Relaxed structures: R-3m PtCoO2(0001) on Pm-3m TmIn3(111)

16 cells of PtCoO2(0001) on 3 of TmIn3(111), with [11-20] along [1-21]; the film is strained by −0.9% and −0.9% in the plane and +0.5% along its normal. The learned potential PET-MAD placed the film on the substrate, for up to three pairs of terminations. DFT then relaxed up to 6 Å on each side of the interface, with the rest of the substrate held and the rest of the film rigid, and the same atoms of each slab alone.

The interface (32 Co, 45 In, 64 O, 32 Pt and 15 Tm atoms), relaxed in r2SCAN+rVV10:
188
Lattice="0 11.1557 0 -9.6611 -5.5778 0 0 0 38.4" pbc="T T F"
In -8.038 -4.637 7.666
In -6.439 -1.885 7.669
In -8.066 0.94 7.668
In -4.817 0.941 7.666
In -1.625 0.94 7.668
In -9.659 3.693 7.669
In -3.218 3.693 7.669
In -4.845 6.518 7.668
In -1.597 6.519 7.666
Tm -3.222 -1.858 7.881
Tm -6.442 3.72 7.881
Tm -0.001 3.72 7.881
In -8.032 -2.8 10.429
In -4.854 -2.801 10.428
In -3.222 0.028 10.425
In -8.074 2.777 10.428
In -4.811 2.777 10.429
In -1.634 2.777 10.428
In -6.443 5.606 10.425
In -0.002 5.606 10.425
In -1.591 8.355 10.429
Tm -6.44 -0.002 10.511
Tm -3.22 5.576 10.511
Tm 0 11.154 10.511
Tm -6.441 -3.719 13.112
In -8.051 -0.93 13.112
In -4.83 -0.93 13.112
In -1.61 -0.93 13.112
In -6.441 1.859 13.112
Tm -3.22 1.859 13.112
In 0 1.859 13.112
In -8.051 4.648 13.112
In -4.83 4.648 13.112
In -1.61 4.648 13.112
In -3.22 7.437 13.112
Tm 0 7.437 13.112
Tm -9.616 -1.825 15.738
Tm -3.282 -1.831 15.737
Tm -6.447 3.658 15.738
In -3.219 3.723 15.749
In -8.057 -4.651 15.752
In -6.45 -1.89 15.77
In -8.078 0.943 15.756
In -4.805 0.949 15.771
In -1.603 0.923 15.755
In -4.827 6.499 15.756
In -1.622 6.51 15.756
In -0.01 9.299 15.757
In -1.552 2.814 18.198
In -6.448 5.5 18.199
In -1.693 8.409 18.202
Tm -6.46 0.018 18.329
In -8.095 -2.813 18.511
In -3.194 -0.026 18.504
In -8.053 2.825 18.504
In -4.837 2.826 18.513
In -0.036 5.544 18.51
Tm -3.225 5.571 18.54
In -4.809 8.341 18.509
Tm -0.005 11.15 18.532
Pt -8.851 -4.169 20.717
Pt -6.444 -2.774 20.703
Pt -8.828 -1.394 20.733
Pt -4.061 -1.394 20.73
Pt -1.642 -0.029 20.711
Pt -8.82 1.356 20.7
Pt -4.059 1.362 20.7
Pt -6.44 2.732 20.73
Pt -1.631 2.765 20.75
Pt -8.841 4.138 20.715
Pt -4.051 4.149 20.72
Pt -1.578 5.559 20.716
Pt -4.031 6.988 20.713
Pt -1.596 8.34 20.747
Pt -6.437 -0.026 20.813
Pt -6.441 5.58 20.75
O -8.865 -4.208 22.906
O -6.442 -2.804 22.895
O -8.862 -1.408 22.913
O -4.029 -1.412 22.912
O -1.604 -0.017 22.907
O -8.86 1.377 22.895
O -4.03 1.38 22.894
O -6.443 2.774 22.912
O -1.614 2.769 22.905
O -8.864 4.176 22.905
O -4.024 4.176 22.907
O -6.449 5.564 22.906
O -1.623 5.563 22.907
O -4.024 6.949 22.909
O -1.609 8.353 22.907
O -6.445 -0.014 22.995
Co -8.055 -2.806 23.868
Co -5.638 -1.414 23.892
Co -8.059 -0.015 23.893
Co -3.222 -0.015 23.868
Co -5.637 1.383 23.891
Co -0.808 1.376 23.873
Co -8.056 2.774 23.868
Co -3.221 2.775 23.867
Co -5.639 4.173 23.871
Co -0.814 4.165 23.872
Co -8.058 5.563 23.873
Co -3.224 5.563 23.876
Co -5.639 6.953 23.868
Co -0.811 6.958 23.868
Co -3.22 8.348 23.872
Co -0.806 9.747 23.873
O -7.254 -1.416 24.866
O -4.827 -0.016 24.866
O -7.252 1.387 24.866
O -2.42 1.379 24.855
O -4.826 2.787 24.857
O -0.003 2.772 24.856
O -7.251 4.168 24.856
O -2.42 4.166 24.858
O -4.835 5.564 24.858
O -0.019 5.562 24.857
O -7.249 6.958 24.855
O -2.417 6.957 24.858
O -4.827 8.338 24.857
O -0.003 8.35 24.856
O -2.418 9.747 24.856
O -0.004 11.14 24.859
Pt -7.248 -1.407 26.861
Pt -4.833 -0.013 26.861
Pt -7.248 1.382 26.861
Pt -2.418 1.382 26.861
Pt -4.833 2.776 26.861
Pt -0.003 2.776 26.861
Pt -7.248 4.171 26.861
Pt -2.418 4.171 26.861
Pt -4.833 5.565 26.861
Pt -0.003 5.565 26.861
Pt -7.248 6.96 26.861
Pt -2.418 6.96 26.861
Pt -4.833 8.354 26.861
Pt -0.003 8.354 26.861
Pt -2.418 9.748 26.861
Pt -0.003 11.143 26.861
O -7.247 -1.402 28.83
O -4.832 -0.007 28.83
O -7.247 1.387 28.83
O -2.416 1.387 28.83
O -4.832 2.782 28.83
O -0.001 2.781 28.83
O -7.247 4.176 28.83
O -2.416 4.176 28.83
O -4.832 5.57 28.83
O -0.001 5.57 28.83
O -7.247 6.965 28.83
O -2.416 6.965 28.83
O -4.832 8.359 28.83
O -0.001 8.359 28.83
O -2.416 9.754 28.83
O -0.001 11.148 28.83
Co -8.858 -4.193 29.84
Co -6.443 -2.799 29.84
Co -8.858 -1.404 29.84
Co -4.028 -1.404 29.84
Co -6.443 -0.01 29.84
Co -1.612 -0.01 29.84
Co -8.858 1.385 29.84
Co -4.028 1.385 29.84
Co -6.443 2.779 29.84
Co -1.612 2.779 29.84
Co -8.858 4.174 29.84
Co -4.028 4.174 29.84
Co -6.443 5.568 29.84
Co -1.612 5.568 29.84
Co -4.028 6.963 29.84
Co -1.612 8.357 29.84
O -8.054 -2.799 30.722
O -5.638 -1.404 30.722
O -8.054 -0.01 30.722
O -3.223 -0.01 30.722
O -5.638 1.384 30.722
O -0.808 1.384 30.722
O -8.054 2.779 30.722
O -3.223 2.779 30.722
O -5.638 4.173 30.722
O -0.808 4.173 30.722
O -8.054 5.568 30.722
O -3.223 5.568 30.722
O -5.638 6.962 30.722
O -0.808 6.962 30.722
O -3.223 8.357 30.722
O -0.808 9.751 30.722

The strained slab of R-3m PtCoO2(0001) alone (32 Co, 64 O and 32 Pt atoms), relaxed in r2SCAN+rVV10:
128
Lattice="0 11.1557 0 -9.6611 -5.5778 0 0 0 23.04" pbc="T T F"
Pt -8.863 -4.199 6.585
Pt -6.448 -2.804 6.585
Pt -8.863 -1.41 6.585
Pt -4.033 -1.41 6.585
Pt -6.448 -0.015 6.585
Pt -1.617 -0.015 6.585
Pt -8.863 1.379 6.585
Pt -4.033 1.379 6.585
Pt -6.448 2.774 6.585
Pt -1.617 2.774 6.585
Pt -8.863 4.168 6.585
Pt -4.033 4.168 6.585
Pt -6.448 5.563 6.585
Pt -1.617 5.562 6.585
Pt -4.033 6.957 6.585
Pt -1.617 8.351 6.585
O -8.864 -4.202 8.648
O -6.449 -2.807 8.648
O -8.865 -1.413 8.648
O -4.034 -1.413 8.648
O -6.449 -0.018 8.648
O -1.618 -0.018 8.648
O -8.864 1.376 8.648
O -4.034 1.376 8.648
O -6.449 2.77 8.648
O -1.618 2.771 8.648
O -8.865 4.165 8.648
O -4.034 4.165 8.648
O -6.449 5.56 8.648
O -1.618 5.559 8.648
O -4.034 6.954 8.648
O -1.618 8.348 8.648
Co -8.059 -2.808 9.622
Co -5.644 -1.413 9.622
Co -8.059 -0.019 9.622
Co -3.229 -0.019 9.622
Co -5.644 1.376 9.622
Co -0.814 1.376 9.622
Co -8.059 2.77 9.622
Co -3.229 2.77 9.622
Co -5.644 4.165 9.622
Co -0.814 4.165 9.622
Co -8.059 5.559 9.622
Co -3.229 5.559 9.622
Co -5.644 6.954 9.623
Co -0.814 6.953 9.622
Co -3.229 8.348 9.622
Co -0.814 9.742 9.622
O -7.254 -1.413 10.607
O -4.839 -0.018 10.607
O -7.254 1.376 10.607
O -2.424 1.376 10.607
O -4.838 2.771 10.607
O -0.008 2.771 10.607
O -7.254 4.165 10.607
O -2.424 4.165 10.607
O -4.839 5.56 10.607
O -0.008 5.56 10.607
O -7.254 6.954 10.607
O -2.424 6.954 10.607
O -4.838 8.349 10.607
O -0.008 8.348 10.607
O -2.424 9.743 10.607
O -0.008 11.138 10.607
Pt -7.254 -1.413 12.613
Pt -4.838 -0.019 12.613
Pt -7.254 1.376 12.613
Pt -2.423 1.376 12.613
Pt -4.838 2.77 12.613
Pt -0.008 2.77 12.613
Pt -7.254 4.165 12.613
Pt -2.423 4.165 12.613
Pt -4.838 5.559 12.613
Pt -0.008 5.559 12.613
Pt -7.254 6.954 12.613
Pt -2.423 6.954 12.613
Pt -4.838 8.348 12.613
Pt -0.008 8.348 12.613
Pt -2.423 9.742 12.613
Pt -0.008 11.137 12.613
O -7.252 -1.408 14.582
O -4.837 -0.013 14.582
O -7.252 1.381 14.582
O -2.422 1.381 14.582
O -4.837 2.776 14.582
O -0.006 2.776 14.582
O -7.252 4.17 14.582
O -2.422 4.17 14.582
O -4.837 5.564 14.582
O -0.006 5.564 14.582
O -7.252 6.959 14.582
O -2.422 6.959 14.582
O -4.837 8.353 14.582
O -0.006 8.353 14.582
O -2.422 9.748 14.582
O -0.006 11.142 14.582
Co -8.863 -4.199 15.592
Co -6.448 -2.805 15.592
Co -8.863 -1.41 15.592
Co -4.033 -1.41 15.592
Co -6.448 -0.016 15.592
Co -1.618 -0.016 15.592
Co -8.863 1.379 15.592
Co -4.033 1.379 15.592
Co -6.448 2.773 15.592
Co -1.618 2.773 15.592
Co -8.863 4.168 15.592
Co -4.033 4.168 15.592
Co -6.448 5.562 15.592
Co -1.618 5.562 15.592
Co -4.033 6.957 15.592
Co -1.618 8.351 15.592
O -8.059 -2.805 16.474
O -5.644 -1.41 16.474
O -8.059 -0.016 16.474
O -3.228 -0.016 16.474
O -5.644 1.378 16.474
O -0.813 1.378 16.474
O -8.059 2.773 16.474
O -3.228 2.773 16.474
O -5.644 4.167 16.474
O -0.813 4.167 16.474
O -8.059 5.562 16.474
O -3.228 5.562 16.474
O -5.644 6.956 16.474
O -0.813 6.956 16.474
O -3.228 8.351 16.474
O -0.813 9.745 16.474

The interface (32 Co, 45 In, 64 O, 32 Pt and 15 Tm atoms), relaxed in r2SCAN+rVV10:
188
Lattice="0 11.1557 0 -9.6611 -5.5778 0 0 0 36" pbc="T T F"
In -8.038 -4.637 6.535
In -6.439 -1.885 6.538
In -8.066 0.94 6.537
In -4.817 0.941 6.535
In -1.625 0.94 6.537
In -9.659 3.693 6.538
In -3.218 3.693 6.538
In -4.845 6.518 6.537
In -1.597 6.519 6.535
Tm -3.222 -1.858 6.751
Tm -6.442 3.72 6.751
Tm -0.001 3.72 6.751
In -8.032 -2.8 9.298
In -4.854 -2.801 9.298
In -3.222 0.028 9.294
In -8.074 2.777 9.298
In -4.811 2.777 9.298
In -1.634 2.777 9.298
In -6.443 5.606 9.294
In -0.002 5.606 9.294
In -1.591 8.355 9.298
Tm -6.44 -0.002 9.38
Tm -3.22 5.576 9.38
Tm 0 11.154 9.38
Tm -6.441 -3.719 11.982
In -8.051 -0.93 11.982
In -4.83 -0.93 11.982
In -1.61 -0.93 11.982
In -6.441 1.859 11.982
Tm -3.22 1.859 11.982
In 0 1.859 11.982
In -8.051 4.648 11.982
In -4.83 4.648 11.982
In -1.61 4.648 11.982
In -3.22 7.437 11.982
Tm 0 7.437 11.982
In -6.439 -1.767 14.556
In -8.035 0.883 14.575
In -4.893 0.892 14.606
In -1.576 0.902 14.648
Tm -6.399 3.691 14.64
Tm -0.012 3.689 14.591
In -9.653 3.808 14.573
In -3.225 3.765 14.615
In -8.092 6.445 14.554
In -4.758 6.514 14.578
In -1.693 6.5 14.562
Tm -3.209 -1.817 14.709
In -7.966 -2.889 17.016
In -8.13 2.702 17.101
In -0.211 5.639 17.093
In -6.221 5.654 17.104
In -4.93 -2.728 17.231
In -1.551 2.751 17.24
In -1.493 8.446 17.207
In -4.873 2.695 17.269
In -3.294 0.02 17.424
Tm -3.22 5.648 17.648
Tm -6.838 -0.071 17.651
Tm -9.246 5.548 17.757
O -8.169 -4.126 19.308
O -8.032 -1.25 19.302
O -8.042 1.469 19.32
O -8.151 4.319 19.31
O -3.261 7.039 19.341
O -5.635 -2.686 19.385
O -3.274 -1.261 19.404
O -5.665 0.1 19.408
O -0.891 0.097 19.406
O -3.273 1.462 19.415
O -5.638 2.883 19.382
O -0.871 2.882 19.379
O -3.262 4.304 19.356
O -5.675 5.668 19.368
O -0.852 5.671 19.352
O -0.879 8.47 19.381
Co -7.286 -2.693 20.337
Co -7.284 2.889 20.346
Co -0.033 4.287 20.341
Co -0.036 7.065 20.341
Co -4.867 -1.304 20.407
Co -7.282 0.103 20.423
Co -2.479 0.099 20.436
Co -4.867 1.501 20.41
Co -0.061 1.503 20.393
Co -2.459 2.885 20.387
Co -4.877 4.284 20.383
Co -7.299 5.676 20.364
Co -2.444 5.674 20.408
Co -4.877 7.064 20.38
Co -2.463 8.464 20.38
Co -0.063 9.849 20.398
O -8.888 -2.681 21.328
O -8.903 0.1 21.339
O -8.89 2.878 21.331
O -6.495 4.285 21.34
O -1.628 4.28 21.35
O -6.495 7.072 21.335
O -1.635 7.074 21.348
O -6.494 -1.324 21.358
O -4.08 0.099 21.386
O -6.494 1.522 21.363
O -1.663 1.511 21.376
O -4.066 2.896 21.363
O -8.907 5.676 21.354
O -4.067 5.675 21.361
O -4.068 8.453 21.36
O -1.663 9.837 21.374
Pt -8.896 -2.688 23.344
Pt -8.901 0.1 23.348
Pt -8.897 2.887 23.346
Pt -6.489 4.286 23.349
Pt -6.489 7.07 23.347
Pt -6.491 -1.308 23.356
Pt -4.074 0.099 23.368
Pt -6.491 1.507 23.358
Pt -1.657 1.503 23.364
Pt -4.069 2.891 23.359
Pt -1.643 4.284 23.353
Pt -8.905 5.677 23.353
Pt -4.069 5.676 23.356
Pt -1.647 7.072 23.352
Pt -4.071 8.462 23.358
Pt -1.657 9.85 23.363
O -8.901 -2.69 25.347
O -6.486 -1.295 25.347
O -8.901 0.099 25.347
O -4.071 0.099 25.347
O -6.486 1.494 25.347
O -1.655 1.494 25.347
O -8.901 2.888 25.347
O -4.071 2.888 25.347
O -6.486 4.283 25.347
O -1.655 4.283 25.347
O -8.901 5.677 25.347
O -4.071 5.677 25.347
O -6.486 7.072 25.347
O -1.655 7.072 25.347
O -4.071 8.466 25.347
O -1.655 9.861 25.347
Co -8.097 -4.085 26.322
Co -5.682 -2.691 26.322
Co -8.097 -1.296 26.322
Co -3.267 -1.296 26.322
Co -5.682 0.098 26.322
Co -0.852 0.098 26.322
Co -8.097 1.493 26.322
Co -3.267 1.493 26.322
Co -5.682 2.887 26.322
Co -0.852 2.887 26.322
Co -8.097 4.282 26.322
Co -3.267 4.282 26.322
Co -5.682 5.676 26.322
Co -0.852 5.676 26.322
Co -3.267 7.071 26.322
Co -0.852 8.465 26.322
O -7.292 -2.69 27.267
O -4.877 -1.296 27.267
O -7.292 0.099 27.267
O -2.461 0.099 27.267
O -4.877 1.493 27.267
O -0.046 1.493 27.267
O -7.292 2.888 27.267
O -2.461 2.888 27.267
O -4.877 4.282 27.267
O -0.046 4.282 27.267
O -7.292 5.677 27.267
O -2.461 5.677 27.267
O -4.877 7.071 27.267
O -0.046 7.071 27.267
O -2.461 8.466 27.267
O -0.046 9.86 27.267
Pt -7.29 -2.669 29.392
Pt -4.874 -1.274 29.392
Pt -7.29 0.12 29.392
Pt -2.459 0.12 29.392
Pt -4.874 1.515 29.392
Pt -0.044 1.515 29.392
Pt -7.29 2.909 29.392
Pt -2.459 2.909 29.392
Pt -4.874 4.303 29.392
Pt -0.044 4.303 29.392
Pt -7.29 5.698 29.392
Pt -2.459 5.698 29.392
Pt -4.874 7.092 29.392
Pt -0.044 7.092 29.392
Pt -2.459 8.487 29.392
Pt -0.044 9.881 29.392

The strained slab of R-3m PtCoO2(0001) alone (32 Co, 64 O and 32 Pt atoms), relaxed in r2SCAN+rVV10:
128
Lattice="0 11.1557 0 -9.6611 -5.5778 0 0 0 23.04" pbc="T T F"
O -8.101 -4.074 6.532
O -5.686 -2.68 6.532
O -8.102 -1.286 6.532
O -3.271 -1.286 6.532
O -5.686 0.109 6.532
O -0.856 0.109 6.532
O -8.101 1.503 6.532
O -3.271 1.503 6.532
O -5.686 2.898 6.532
O -0.856 2.898 6.532
O -8.101 4.292 6.532
O -3.271 4.292 6.532
O -5.686 5.687 6.532
O -0.856 5.687 6.532
O -3.271 7.081 6.532
O -0.856 8.476 6.532
Co -7.297 -2.68 7.426
Co -4.881 -1.286 7.426
Co -7.297 0.108 7.426
Co -2.466 0.109 7.426
Co -4.881 1.503 7.426
Co -0.051 1.503 7.426
Co -7.297 2.897 7.426
Co -2.466 2.897 7.426
Co -4.881 4.292 7.426
Co -0.051 4.292 7.426
Co -7.297 5.686 7.426
Co -2.466 5.686 7.426
Co -4.881 7.081 7.426
Co -0.051 7.081 7.426
Co -2.466 8.475 7.426
Co -0.051 9.87 7.426
O -8.907 -2.68 8.443
O -6.492 -1.286 8.443
O -8.907 0.109 8.443
O -4.077 0.109 8.443
O -6.492 1.503 8.443
O -1.661 1.503 8.443
O -8.907 2.898 8.443
O -4.076 2.898 8.443
O -6.492 4.292 8.443
O -1.661 4.292 8.443
O -8.907 5.687 8.443
O -4.077 5.686 8.443
O -6.492 7.081 8.443
O -1.661 7.081 8.443
O -4.077 8.476 8.443
O -1.661 9.87 8.443
Pt -8.908 -2.68 10.424
Pt -6.492 -1.285 10.424
Pt -8.908 0.109 10.424
Pt -4.077 0.109 10.424
Pt -6.492 1.504 10.424
Pt -1.662 1.504 10.424
Pt -8.908 2.898 10.424
Pt -4.077 2.898 10.424
Pt -6.492 4.293 10.424
Pt -1.662 4.292 10.424
Pt -8.908 5.687 10.424
Pt -4.077 5.687 10.424
Pt -6.492 7.081 10.424
Pt -1.662 7.081 10.424
Pt -4.077 8.476 10.424
Pt -1.662 9.87 10.424
O -8.909 -2.68 12.43
O -6.494 -1.286 12.43
O -8.909 0.109 12.43
O -4.078 0.109 12.43
O -6.494 1.503 12.43
O -1.663 1.503 12.43
O -8.909 2.898 12.43
O -4.078 2.898 12.43
O -6.494 4.292 12.43
O -1.663 4.292 12.43
O -8.909 5.686 12.43
O -4.078 5.686 12.43
O -6.494 7.081 12.43
O -1.663 7.081 12.43
O -4.078 8.475 12.43
O -1.663 9.87 12.43
Co -8.105 -4.076 13.404
Co -5.69 -2.681 13.404
Co -8.105 -1.287 13.404
Co -3.275 -1.287 13.404
Co -5.69 0.108 13.404
Co -0.859 0.108 13.404
Co -8.105 1.502 13.404
Co -3.275 1.502 13.404
Co -5.69 2.896 13.404
Co -0.859 2.896 13.404
Co -8.105 4.291 13.404
Co -3.275 4.291 13.404
Co -5.69 5.685 13.404
Co -0.859 5.685 13.404
Co -3.275 7.08 13.404
Co -0.859 8.474 13.404
O -7.3 -2.681 14.349
O -4.884 -1.286 14.349
O -7.3 0.108 14.349
O -2.469 0.108 14.349
O -4.884 1.503 14.349
O -0.054 1.503 14.349
O -7.3 2.897 14.349
O -2.469 2.897 14.349
O -4.884 4.292 14.349
O -0.054 4.292 14.349
O -7.3 5.686 14.349
O -2.469 5.686 14.349
O -4.884 7.081 14.349
O -0.054 7.081 14.349
O -2.469 8.475 14.349
O -0.054 9.87 14.349
Pt -7.297 -2.66 16.474
Pt -4.882 -1.265 16.474
Pt -7.297 0.129 16.474
Pt -2.467 0.129 16.474
Pt -4.882 1.524 16.474
Pt -0.052 1.524 16.474
Pt -7.297 2.918 16.474
Pt -2.467 2.918 16.474
Pt -4.882 4.313 16.474
Pt -0.052 4.313 16.474
Pt -7.297 5.707 16.474
Pt -2.467 5.707 16.474
Pt -4.882 7.102 16.474
Pt -0.052 7.102 16.474
Pt -2.467 8.496 16.474
Pt -0.052 9.891 16.474
